Relaxed structures: YScSb

Films of YScSb with (100) faces were cut to different thicknesses. Each has the bulk's composition, and bare surfaces. The in-plane lattice was held at the bulk's, and all atoms relaxed.

YScSb (P4/nmm), relaxed in r2SCAN+SOC:
{"group": "P4/nmm", "origin": 2, "cell": {"a": 4.341, "c": 8.158}, "sites": [["Sb", "2c", 0.25, 0.25, 0.2644], ["Sc", "2a", 0.25, 0.75, 0], ["Y", "2c", 0.25, 0.25, 0.651]]}

The (100) surface of YScSb (P4/nmm), 4.3 Å film, relaxed in r2SCAN:
6
Lattice="4.3416 0 0 0 8.1589 0 0 0 15.1425" pbc="T T F"
Sc 2.171 0.07 6.452
Y 0 5.342 6.485
Sb 0 2.185 6.619
Sb 2.171 5.974 8.524
Y 2.171 2.817 8.658
Sc 0 8.089 8.691

The (100) surface of YScSb (P4/nmm), 4.3 Å film, relaxed in PBEsol:
6
Lattice="4.2863 0 0 0 8.0795 0 0 0 15.1425" pbc="T T F"
Sc 2.143 0.042 6.46
Sb 0 2.099 6.595
Y 0 5.243 6.565
Sb 2.143 5.981 8.547
Y 2.143 2.836 8.578
Sc 0 8.038 8.682

The (100) surface of YScSb (P4/nmm), 4.3 Å film, relaxed in r2SCAN+SOC:
6
Lattice="4.3412 0 0 0 8.1571 0 0 0 15.1425" pbc="T T F"
Sc 2.171 0.069 6.452
Y 0 5.341 6.486
Sb 0 2.185 6.619
Sb 2.171 5.972 8.524
Y 2.171 2.816 8.657
Sc 0 8.088 8.691

The (100) surface of YScSb (P4/nmm), 6.4 Å film, relaxed in r2SCAN:
9
Lattice="4.3416 0 0 0 8.1589 0 0 0 17.2849" pbc="T T F"
Sc 2.171 0.053 6.376
Sb 0 2.127 6.452
Y 0 5.287 6.521
Sc 0 0.03 8.642
Y 2.171 2.793 8.642
Sb 2.171 6.022 8.642
Sb 0 2.127 10.833
Y 0 5.287 10.764
Sc 2.171 0.053 10.909

The (100) surface of YScSb (P4/nmm), 6.4 Å film, relaxed in PBEsol:
9
Lattice="4.2863 0 0 0 8.0795 0 0 0 17.2849" pbc="T T F"
Sc 2.143 0.056 6.395
Sb 0 2.091 6.473
Y 0 5.206 6.591
Sc 0 0.038 8.642
Y 2.143 2.793 8.642
Sb 2.143 6.011 8.642
Y 0 5.206 10.694
Sb 0 2.091 10.812
Sc 2.143 0.056 10.89

The (100) surface of YScSb (P4/nmm), 6.4 Å film, relaxed in r2SCAN+SOC:
9
Lattice="4.3412 0 0 0 8.1571 0 0 0 17.2849" pbc="T T F"
Sc 2.171 0.052 6.376
Sb 0 2.127 6.453
Y 0 5.287 6.521
Sc 0 0.03 8.642
Y 2.171 2.793 8.642
Sb 2.171 6.02 8.642
Sb 0 2.127 10.832
Y 0 5.287 10.764
Sc 2.171 0.052 10.909

The (100) surface of YScSb (P4/nmm), 8.6 Å film, relaxed in r2SCAN:
12
Lattice="4.3416 0 0 0 8.1589 0 0 0 19.4274" pbc="T T F"
Sc 2.171 0.061 6.362
Sb 0 2.133 6.45
Y 0 5.286 6.494
Sc 0 0.023 8.586
Y 2.171 2.811 8.619
Sb 2.171 6.017 8.578
Sb 0 2.142 10.849
Y 0 5.348 10.809
Sc 2.171 8.136 10.841
Y 2.171 2.873 12.933
Sb 2.171 6.026 12.978
Sc 0 8.098 13.065

The (100) surface of YScSb (P4/nmm), 8.6 Å film, relaxed in PBEsol:
12
Lattice="4.2863 0 0 0 8.0795 0 0 0 19.4274" pbc="T T F"
Sc 2.143 0.045 6.412
Sb 0 2.083 6.486
Y 0 5.193 6.572
Sc 0 0.01 8.604
Y 2.143 2.791 8.635
Sb 2.143 5.971 8.601
Sb 0 2.109 10.826
Y 0 5.288 10.793
Sc 2.143 8.07 10.823
Y 2.143 2.887 12.855
Sb 2.143 5.996 12.941
Sc 0 8.035 13.015

The (100) surface of YScSb (P4/nmm), 8.6 Å film, relaxed in r2SCAN+SOC:
12
Lattice="4.3412 0 0 0 8.1571 0 0 0 19.4274" pbc="T T F"
Sc 2.171 0.061 6.363
Sb 0 2.136 6.451
Y 0 5.287 6.494
Sc 0 0.024 8.586
Y 2.171 2.81 8.619
Sb 2.171 6.016 8.579
Sb 0 2.141 10.849
Y 0 5.347 10.808
Sc 2.171 8.133 10.842
Y 2.171 2.87 12.934
Sb 2.171 6.021 12.976
Sc 0 8.096 13.064

The (100) surface of YScSb (P4/nmm), 10.7 Å film, relaxed in r2SCAN:
15
Lattice="4.3416 0 0 0 8.1589 0 0 0 21.5699" pbc="T T F"
Sc 2.171 0.068 6.356
Sb 0 2.131 6.437
Y 0 5.296 6.47
Sc 0 -0.001 8.586
Y 2.171 2.823 8.607
Sb 2.171 6.003 8.571
Sb 0 2.151 10.785
Y 0 5.338 10.785
Sc 2.171 8.126 10.785
Sc 0 -0.001 12.984
Y 2.171 2.823 12.963
Sb 2.171 6.003 12.999
Sb 0 2.131 15.133
Y 0 5.296 15.099
Sc 2.171 0.068 15.214

The (100) surface of YScSb (P4/nmm), 10.7 Å film, relaxed in PBEsol:
15
Lattice="4.2863 0 0 0 8.0795 0 0 0 21.5699" pbc="T T F"
Sc 2.143 0.065 6.421
Sb 0 2.092 6.483
Y 0 5.21 6.564
Sc 0 0.003 8.623
Y 2.143 2.813 8.632
Sb 2.143 5.966 8.608
Sb 0 2.135 10.785
Y 0 5.284 10.785
Sc 2.143 8.07 10.785
Sc 0 0.003 12.947
Y 2.143 2.813 12.938
Sb 2.143 5.966 12.962
Y 0 5.21 15.006
Sc 2.143 0.065 15.149
Sb 0 2.092 15.086

The (100) surface of YScSb (P4/nmm), 10.7 Å film, relaxed in r2SCAN+SOC:
15
Lattice="4.3412 0 0 0 8.1571 0 0 0 21.5699" pbc="T T F"
Sc 2.171 0.068 6.357
Sb 0 2.131 6.438
Y 0 5.295 6.471
Sc 0 -0.001 8.586
Y 2.171 2.823 8.607
Sb 2.171 6.001 8.572
Sb 0 2.15 10.785
Y 0 5.336 10.785
Sc 2.171 8.124 10.785
Sc 0 -0.001 12.984
Y 2.171 2.823 12.963
Sb 2.171 6.001 12.998
Sb 0 2.131 15.132
Y 0 5.295 15.098
Sc 2.171 0.068 15.213
